Relaxed structures: Li2CrO2F

One point defect at a time was put into Li2CrO2F: F vacancy; O interstitial. The perfect cell has 24 atoms. Its lattice was held, and the atoms relaxed.

Li2CrO2F (P-3m1), spin-polarized, not the ground state, relaxed in HSE06 (our DFT code):
{"group": "P-3m1", "cell": {"a": 2.902, "c": 7.065}, "sites": [["Cr", "1a", 0, 0, 0], ["F", "1b", 0, 0, 0.5], ["Li", "2d", "1/3", "2/3", 0.3387], ["O", "2d", "1/3", "2/3", 0.8491]]}

Li2CrO2F (P-3m1), spin-polarized, not the ground state, relaxed in N12 (VASP):
{"group": "P-3m1", "cell": {"a": 2.877, "c": 7.005}, "sites": [["Cr", "1a", 0, 0, 0], ["F", "1b", 0, 0, 0.5], ["Li", "2d", "1/3", "2/3", 0.3386], ["O", "2d", "1/3", "2/3", 0.8479]]}

A neutral F vacancy in Li2CrO2F (P-3m1), 24-atom cell, spin-polarized, not the ground state, relaxed in HSE06 (our DFT code):
{"group": "P-3m1", "cell": {"a": 5.803, "c": 7.065}, "sites": [["Cr", "1a", 0, 0, 0], ["Cr", "3e", 0, 0.5, 0], ["F", "3f", 0, 0.5, 0.5], ["Li", "2d", "1/3", "2/3", 0.3397], ["Li", "6i", 0.1709, 0.3418, 0.665], ["O", "2d", "1/3", "2/3", 0.8483], ["O", "6i", 0.1669, 0.3337, 0.1506]]}

A neutral F vacancy in Li2CrO2F (P-3m1), 24-atom cell, spin-polarized, not the ground state, relaxed in PBEsol (our DFT code):
{"group": "P-3m1", "cell": {"a": 5.797, "c": 7.033}, "sites": [["Cr", "1a", 0, 0, 0], ["Cr", "3e", 0, 0.5, 0], ["F", "3f", 0, 0.5, 0.5], ["Li", "2d", "1/3", "2/3", 0.3333], ["Li", "6i", 0.1791, 0.3581, 0.6815], ["O", "2d", "1/3", "2/3", 0.8457], ["O", "6i", 0.1655, 0.3311, 0.1571]]}

A neutral F vacancy in Li2CrO2F (P-3m1), 24-atom cell, spin-polarized, not the ground state, relaxed in N12 (VASP):
{"group": "P-3m1", "cell": {"a": 5.755, "c": 7.005}, "sites": [["Cr", "1a", 0, 0, 0], ["Cr", "3e", 0, 0.5, 0], ["F", "3f", 0, 0.5, 0.5], ["Li", "2d", "1/3", "2/3", 0.3324], ["Li", "6i", 0.1806, 0.3611, 0.6838], ["O", "2d", "1/3", "2/3", 0.8463], ["O", "6i", 0.165, 0.33, 0.1604]]}

A neutral F vacancy in Li2CrO2F (P-3m1), 24-atom cell, spin-polarized, not the ground state, relaxed in r2SCAN+rVV10 (our DFT code):
{"group": "P-3m1", "cell": {"a": 5.791, "c": 7.013}, "sites": [["Cr", "1a", 0, 0, 0], ["Cr", "3e", 0, 0.5, 0], ["F", "3f", 0, 0.5, 0.5], ["Li", "2d", "1/3", "2/3", 0.3395], ["Li", "6i", 0.1712, 0.3425, 0.6645], ["O", "2d", "1/3", "2/3", 0.8458], ["O", "6i", 0.1667, 0.3333, 0.1538]]}

A neutral O interstitial in Li2CrO2F (P-3m1), 24-atom cell, spin-polarized, not the ground state, relaxed in HSE06 (our DFT code):
25
Lattice="2.9016 -5.0256 0 2.9016 5.0256 0 0 0 7.0652" pbc="T T T"
Cr 4.313 -2.536 0.047
Cr 2.948 0.027 0.032
Cr 5.731 -0.022 0.1
Cr 4.297 2.461 0.1
O 2.858 -1.674 1.08
O 1.43 0.799 1.08
O 4.363 0.844 1.189
O 2.846 3.318 1.166
Li 2.869 -3.369 2.397
Li 1.517 -0.799 2.422
Li 4.364 -0.805 2.395
Li 2.935 1.67 2.395
F 3.029 0.074 3.39
F 4.348 -2.515 3.543
F 1.477 -2.498 3.558
F 0.026 0.015 3.558
Li 2.98 -1.779 4.601
Li 1.4 0.957 4.601
Li 2.829 3.309 4.55
Li 4.344 0.833 4.698
O 2.047 -0.493 5.514
O 0.927 -1.14 5.987
O 2.858 -3.375 6.052
O 4.354 -0.842 6.096
O 2.899 1.679 6.096

A neutral O interstitial in Li2CrO2F (P-3m1), 24-atom cell, spin-polarized, not the ground state, relaxed in PBEsol (our DFT code):
25
Lattice="2.8984 -5.0202 0 2.8984 5.0202 0 0 0 7.0332" pbc="T T T"
Cr 4.312 -2.531 0.044
Cr 2.951 0.03 0.04
Cr 5.732 -0.021 0.104
Cr 4.297 2.465 0.104
O 2.86 -1.667 1.083
O 1.435 0.8 1.083
O 4.365 0.846 1.192
O 2.846 3.317 1.168
Li 2.871 -3.362 2.377
Li 1.508 -0.803 2.408
Li 4.353 -0.809 2.373
Li 2.926 1.664 2.373
F 3.021 0.071 3.378
F 1.472 -2.496 3.544
F 4.339 -2.515 3.514
F 0.023 0.013 3.544
Li 2.821 3.302 4.514
Li 2.976 -1.787 4.585
Li 1.389 0.961 4.585
Li 4.332 0.827 4.684
O 2.063 -0.483 5.495
O 2.857 -3.371 6.023
O 0.913 -1.146 5.957
O 4.353 -0.844 6.063
O 2.895 1.682 6.063

A neutral O interstitial in Li2CrO2F (P-3m1), 24-atom cell, spin-polarized, not the ground state, relaxed in r2SCAN (our DFT code):
25
Lattice="2.9032 -5.0284 0 2.9032 5.0284 0 0 0 7.048" pbc="T T T"
Cr 4.317 -2.536 0.046
Cr 2.95 0.027 0.034
Cr 5.737 -0.021 0.102
Cr 4.302 2.464 0.102
O 2.862 -1.673 1.09
O 1.433 0.801 1.09
O 4.366 0.845 1.197
O 2.849 3.321 1.176
Li 2.874 -3.369 2.394
Li 1.513 -0.802 2.424
Li 4.365 -0.809 2.391
Li 2.933 1.671 2.391
F 3.031 0.074 3.386
F 4.348 -2.518 3.524
F 1.476 -2.499 3.552
F 0.026 0.013 3.552
Li 2.827 3.308 4.53
Li 2.984 -1.785 4.589
Li 1.397 0.962 4.589
Li 4.345 0.832 4.684
O 2.056 -0.489 5.492
O 2.863 -3.376 6.024
O 0.918 -1.146 5.968
O 4.357 -0.843 6.067
O 2.9 1.681 6.067

A neutral O interstitial in Li2CrO2F (P-3m1), 24-atom cell, spin-polarized, not the ground state, relaxed in N12 (VASP):
25
Lattice="2.8774 -4.9838 0 2.8774 4.9838 0 0 0 7.0048" pbc="T T T"
Cr 4.281 -2.512 0.044
Cr 2.931 0.031 0.043
Cr 5.688 -0.018 0.105
Cr 4.267 2.443 0.105
O 2.839 -1.657 1.082
O 1.423 0.795 1.082
O 4.331 0.839 1.19
O 2.827 3.294 1.168
Li 2.852 -3.337 2.373
Li 1.494 -0.799 2.402
Li 4.325 -0.808 2.37
Li 2.902 1.657 2.37
F 2.995 0.068 3.362
F 1.46 -2.48 3.527
F 4.308 -2.497 3.498
F 0.021 0.013 3.527
Li 2.802 3.279 4.503
Li 2.955 -1.768 4.558
Li 1.385 0.951 4.558
Li 4.3 0.821 4.659
O 2.046 -0.48 5.47
O 0.912 -1.134 5.936
O 2.838 -3.345 5.993
O 4.322 -0.838 6.034
O 2.874 1.67 6.034

A neutral O interstitial in Li2CrO2F (P-3m1), 24-atom cell, spin-polarized, not the ground state, relaxed in r2SCAN+rVV10 (our DFT code):
25
Lattice="2.8953 -5.0147 0 2.8953 5.0147 0 0 0 7.0126" pbc="T T T"
Cr 4.306 -2.529 0.045
Cr 2.942 0.027 0.035
Cr 5.722 -0.02 0.102
Cr 4.291 2.458 0.102
O 2.855 -1.669 1.092
O 1.43 0.8 1.092
O 4.354 0.842 1.197
O 2.842 3.313 1.176
Li 2.867 -3.359 2.386
Li 1.508 -0.801 2.419
Li 4.354 -0.809 2.382
Li 2.924 1.667 2.382
F 3.023 0.074 3.37
F 1.471 -2.492 3.535
F 4.336 -2.511 3.5
F 0.025 0.012 3.535
Li 2.815 3.297 4.505
Li 2.979 -1.782 4.564
Li 1.394 0.963 4.564
Li 4.333 0.83 4.658
O 2.05 -0.488 5.459
O 0.914 -1.144 5.934
O 2.856 -3.366 5.987
O 4.345 -0.841 6.029
O 2.892 1.676 6.029
